Relaxed structures from a DFT study of Rh on Si's site in Si3N4 (P63/m)

They can include metastable forms and reference structures, such as a clean host or a free molecule. Learned potentials proposed many of the starting structures, and made any amorphous part.

A periodic cell (N96RhSi71, charge -3), relaxed in HSE06:
168
Lattice="0 -13.173 0 11.4082 -6.5865 0 -3.8027 6.5865 11.6245" pbc="T T T"
Rh 2.261 -14.18 0.306
N 3.836 -2.217 0.61
N 8.629 -15.367 0.723
Si 5.36 -14.678 0.699
Si 10.018 -14.342 0.727
N 5.271 -12.952 0.732
N 1.396 -11.22 0.701
N 8.951 -11.218 0.724
Si -0.184 -10.516 0.72
Si 7.343 -10.519 0.688
N 0 -8.788 0.724
N 7.612 -8.789 0.729
Si 1.577 -8.078 0.729
Si 9.216 -8.135 0.727
Si 6.28 -7.701 0.743
N 1.37 -6.364 0.726
N 9.03 -6.393 0.728
N 5.164 -4.637 0.728
Si 3.563 -3.868 0.699
N 4.82 -8.603 0.759
N 0.927 -2.416 0.773
N 10.405 -17.591 2.178
Si 7.801 -15.841 2.169
N 6.222 -15.147 2.165
N 9.959 -13.397 2.179
Si 5.169 -12.011 2.158
Si 2.24 -11.654 2.206
Si 9.781 -11.671 2.185
N 6.572 -10.967 2.183
N 3.823 -10.919 2.168
Si 4.021 -9.219 2.169
N 10.01 -8.576 2.207
N 2.421 -8.532 2.172
N 6.258 -6.766 2.204
Si 1.364 -5.421 2.182
Si 8.994 -5.433 2.176
Si 6.012 -5.05 2.175
N 2.782 -4.429 2.172
N 7.613 -4.386 2.174
Si 0.192 -2.721 2.21
N -0.047 -4.443 2.259
N 2.432 -13.263 2.37
N 8.614 -15.354 3.627
Si 5.376 -14.684 3.609
Si 10.007 -14.324 3.642
N 5.251 -12.954 3.631
N 8.956 -11.219 3.649
Si -0.205 -10.48 3.635
Si 7.383 -10.493 3.63
N -0.017 -8.763 3.625
N 4.818 -8.725 3.634
Si 1.584 -8.106 3.629
Si 9.194 -8.108 3.643
Si 6.234 -7.728 3.641
N 1.409 -6.383 3.633
N 9.022 -6.379 3.635
N 5.171 -4.616 3.63
Si 3.579 -3.895 3.612
N 3.795 -2.191 3.639
Si 2.401 -1.129 3.618
N 1.39 -11.1 3.655
N 7.601 -8.776 3.659
N 1.013 -2.204 3.661
Si 5.192 -12.016 5.077
Si 2.207 -11.662 5.073
N 3.807 -10.979 5.082
N 6.587 -10.982 5.097
Si 4.013 -9.263 5.074
N 2.432 -8.551 5.076
N -1.427 -6.799 5.098
N 6.202 -6.784 5.096
Si 1.381 -5.43 5.08
Si 8.987 -5.428 5.082
Si -1.598 -5.076 5.103
Si 6.006 -5.06 5.081
N -0.007 -4.398 5.118
N 2.782 -4.406 5.075
N 7.6 -4.394 5.071
Si 0.215 -2.68 5.102
Si 7.805 -2.676 5.077
N -1.377 -1.974 5.099
N 6.222 -1.972 5.071
N 2.365 -0.21 5.129
N -1.02 2.177 5.083
N 8.616 -15.368 6.52
N 5.233 -12.964 6.533
N 1.381 -11.195 6.54
Si -0.206 -10.493 6.538
Si 7.411 -10.504 6.548
N -0.002 -8.78 6.515
N 4.835 -8.769 6.523
Si 1.591 -8.112 6.53
Si 9.203 -8.108 6.548
Si 6.23 -7.742 6.54
N 1.429 -6.384 6.521
N 9.014 -6.382 6.532
N 5.166 -4.615 6.531
Si 3.586 -3.891 6.525
N 3.801 -2.182 6.529
Si 5.392 -1.518 6.526
N 8.99 -11.212 6.562
N 7.611 -8.782 6.553
Si -1.399 -7.745 6.578
N 1.013 -2.182 6.564
Si 2.413 -1.15 6.551
Si 5.195 -12.026 7.99
N 3.819 -10.984 7.985
N 6.592 -10.998 7.997
Si 4.028 -9.272 7.974
N 2.451 -8.587 7.954
N -1.451 -6.836 8.021
N 6.183 -6.793 7.989
Si 1.421 -5.438 7.979
Si -1.579 -5.127 8.031
Si 5.997 -5.062 7.991
N 0.014 -4.41 8.033
N 2.773 -4.359 7.965
N 7.589 -4.399 7.956
Si 0.216 -2.686 8.018
Si 7.816 -2.676 7.985
N -1.373 -1.972 8
N 6.221 -1.977 7.975
N 2.433 -0.189 7.992
Si -2.43 1.166 7.982
Si 2.22 1.527 7.988
N -1.014 2.164 7.982
Si 7.4 -10.489 9.449
N 0.059 -8.798 9.379
N 4.835 -8.781 9.429
N 7.6 -8.771 9.449
Si 1.632 -8.105 9.416
Si 6.216 -7.741 9.444
N 1.617 -6.386 9.371
N -2.426 -4.57 9.449
N 5.144 -4.632 9.437
N 3.805 -2.201 9.44
N 1.016 -2.066 9.433
Si -2.219 -1.503 9.44
Si 5.4 -1.539 9.443
Si 2.461 -1.127 9.444
N -2.415 0.209 9.422
N 5.224 0.197 9.442
N 1.382 1.954 9.442
Si -0.202 2.688 9.44
N -2.787 4.374 9.414
Si 3.544 -3.928 9.468
Si -1.318 -7.744 9.656
N -0.633 -6.348 10.557
Si 1.117 -5.523 10.844
N 7.568 -4.436 10.838
Si 5.188 -12.027 10.898
N 3.813 -10.978 10.894
N 6.588 -10.999 10.897
Si 4.015 -9.259 10.889
N 2.461 -8.546 10.881
N 6.167 -6.81 10.9
Si 5.986 -5.078 10.891
Si -1.461 -4.901 10.867
N 2.712 -4.413 10.886
Si 0.25 -2.493 10.918
N 6.233 -1.983 10.887
N -1.377 -1.882 10.9
N 2.451 -0.184 10.902
Si -2.443 1.16 10.882
Si 2.212 1.534 10.904
N -1.02 2.139 10.871
Si -3.561 3.881 10.902
N 0.059 -4.141 10.952

A periodic cell (N96RhSi71, charge -4, net moment 1 μB), relaxed in HSE06:
168
Lattice="0 -13.173 0 11.4082 -6.5865 0 -3.8027 6.5865 11.6245" pbc="T T T"
Rh 2.147 -13.988 0.203
N 8.626 -15.361 0.721
Si 5.347 -14.684 0.708
Si 10.007 -14.322 0.726
N 5.288 -12.951 0.735
N 8.955 -11.209 0.722
Si -0.186 -10.485 0.738
Si 7.343 -10.515 0.684
N -0.015 -8.757 0.729
N 7.615 -8.785 0.729
Si 1.576 -8.076 0.729
Si 9.221 -8.131 0.721
Si 6.274 -7.707 0.741
N 1.371 -6.358 0.727
N 9.031 -6.389 0.73
N 5.163 -4.665 0.727
Si 3.578 -3.835 0.704
N 3.853 -2.212 0.664
N 1.405 -11.101 0.753
N 4.821 -8.617 0.76
N 0.92 -2.349 0.754
N 10.394 -17.574 2.19
Si 7.802 -15.839 2.168
N 6.238 -15.135 2.176
N 9.952 -13.38 2.181
Si 5.17 -12.01 2.154
Si 9.789 -11.652 2.184
Si 2.229 -11.634 2.208
N 6.577 -10.964 2.186
N 3.825 -10.918 2.197
Si 4.02 -9.221 2.172
N 10.007 -8.574 2.206
N 2.428 -8.515 2.177
N 6.259 -6.771 2.206
Si 1.37 -5.41 2.177
Si 8.995 -5.428 2.177
Si 6.011 -5.054 2.171
N -0.037 -4.423 2.244
N 2.786 -4.422 2.171
N 7.611 -4.386 2.173
Si 0.203 -2.695 2.183
N 2.405 -13.25 2.351
N 8.621 -15.357 3.625
Si 5.379 -14.68 3.606
Si 10.007 -14.316 3.638
N 5.251 -12.95 3.634
Si -0.206 -10.473 3.642
Si 7.387 -10.493 3.632
N -0.016 -8.754 3.626
N 4.819 -8.724 3.638
Si 1.585 -8.098 3.628
Si 9.196 -8.108 3.641
Si 6.235 -7.73 3.641
N 1.405 -6.375 3.631
N 9.023 -6.378 3.635
N 5.169 -4.616 3.627
Si 3.579 -3.885 3.606
N 3.796 -2.182 3.646
Si 2.401 -1.118 3.598
N 8.964 -11.209 3.654
N 1.388 -11.089 3.672
N 7.602 -8.776 3.663
N 1.013 -2.196 3.653
Si 5.193 -12.013 5.078
Si 2.206 -11.66 5.079
N 3.808 -10.977 5.093
N 6.594 -10.984 5.102
Si 4.011 -9.262 5.075
N 2.433 -8.547 5.076
N -1.434 -6.797 5.096
N 6.202 -6.787 5.098
Si 1.384 -5.427 5.078
Si 8.987 -5.43 5.083
Si -1.597 -5.071 5.113
Si 6.004 -5.063 5.077
N -0.004 -4.396 5.116
N 2.782 -4.399 5.071
N 7.598 -4.399 5.062
Si 0.219 -2.678 5.094
Si 7.804 -2.68 5.067
N -1.375 -1.974 5.097
N 6.224 -1.971 5.069
N 2.364 -0.207 5.123
N -1.021 2.177 5.089
N 8.614 -15.385 6.507
N 5.237 -12.961 6.535
N 1.381 -11.197 6.547
Si -0.206 -10.496 6.543
N -0.006 -8.782 6.509
N 4.834 -8.772 6.525
Si 1.589 -8.114 6.531
Si 9.207 -8.113 6.549
Si 6.23 -7.748 6.541
N 1.435 -6.384 6.516
N 9.016 -6.388 6.531
N 5.162 -4.62 6.525
Si 3.587 -3.884 6.52
N 3.804 -2.176 6.524
Si 5.396 -1.516 6.523
Si 2.411 -1.15 6.546
N 9 -11.207 6.578
Si 7.419 -10.508 6.557
N 7.613 -8.784 6.554
Si -1.41 -7.753 6.569
N 1.013 -2.184 6.563
N 7.579 -4.421 7.933
Si 5.201 -12.023 7.995
N 3.82 -10.989 7.988
N 6.599 -10.996 8.006
Si 4.024 -9.275 7.977
N 2.444 -8.602 7.952
N -1.479 -6.846 8.001
N 6.177 -6.803 7.99
Si 1.438 -5.441 7.978
Si 5.989 -5.074 7.986
N 0.023 -4.422 8.036
N 2.777 -4.345 7.957
Si 0.218 -2.699 8.022
Si 7.812 -2.702 7.971
N -1.37 -1.975 8.002
N 6.222 -1.981 7.969
N 2.421 -0.197 7.994
Si -2.431 1.159 7.982
Si 2.218 1.523 7.995
N -1.012 2.151 7.982
Si -1.572 -5.139 8.063
N 0.05 -8.802 9.369
N 4.833 -8.784 9.43
Si 1.624 -8.107 9.419
Si 6.218 -7.748 9.447
N 1.694 -6.388 9.355
N 5.147 -4.63 9.431
N 3.805 -2.198 9.431
N 1.012 -2.096 9.445
Si -2.213 -1.504 9.448
Si 5.4 -1.536 9.437
Si 2.449 -1.14 9.447
N -2.418 0.211 9.426
N 5.23 0.201 9.443
N 1.381 1.948 9.445
Si -0.206 2.69 9.444
N -2.772 4.307 9.378
Si 7.419 -10.504 9.466
N 7.606 -8.778 9.452
N -2.423 -4.607 9.481
Si 3.545 -3.925 9.467
Si -1.343 -7.736 9.63
N -0.513 -6.365 10.432
Si 1.107 -5.545 10.833
N 7.575 -4.419 10.844
Si 5.197 -12.022 10.902
N 3.815 -10.981 10.895
N 6.589 -10.988 10.913
Si 4.007 -9.26 10.89
N 2.456 -8.553 10.882
N 6.162 -6.799 10.893
Si 5.997 -5.063 10.888
Si -1.489 -5.045 10.927
N 2.713 -4.401 10.883
Si 0.232 -2.543 10.93
N 6.227 -1.982 10.876
N -1.371 -1.87 10.904
N 2.451 -0.193 10.898
Si -2.438 1.173 10.886
Si 2.212 1.526 10.906
N -1.013 2.146 10.879
Si -3.548 3.918 10.89
N 0.024 -4.182 11.002
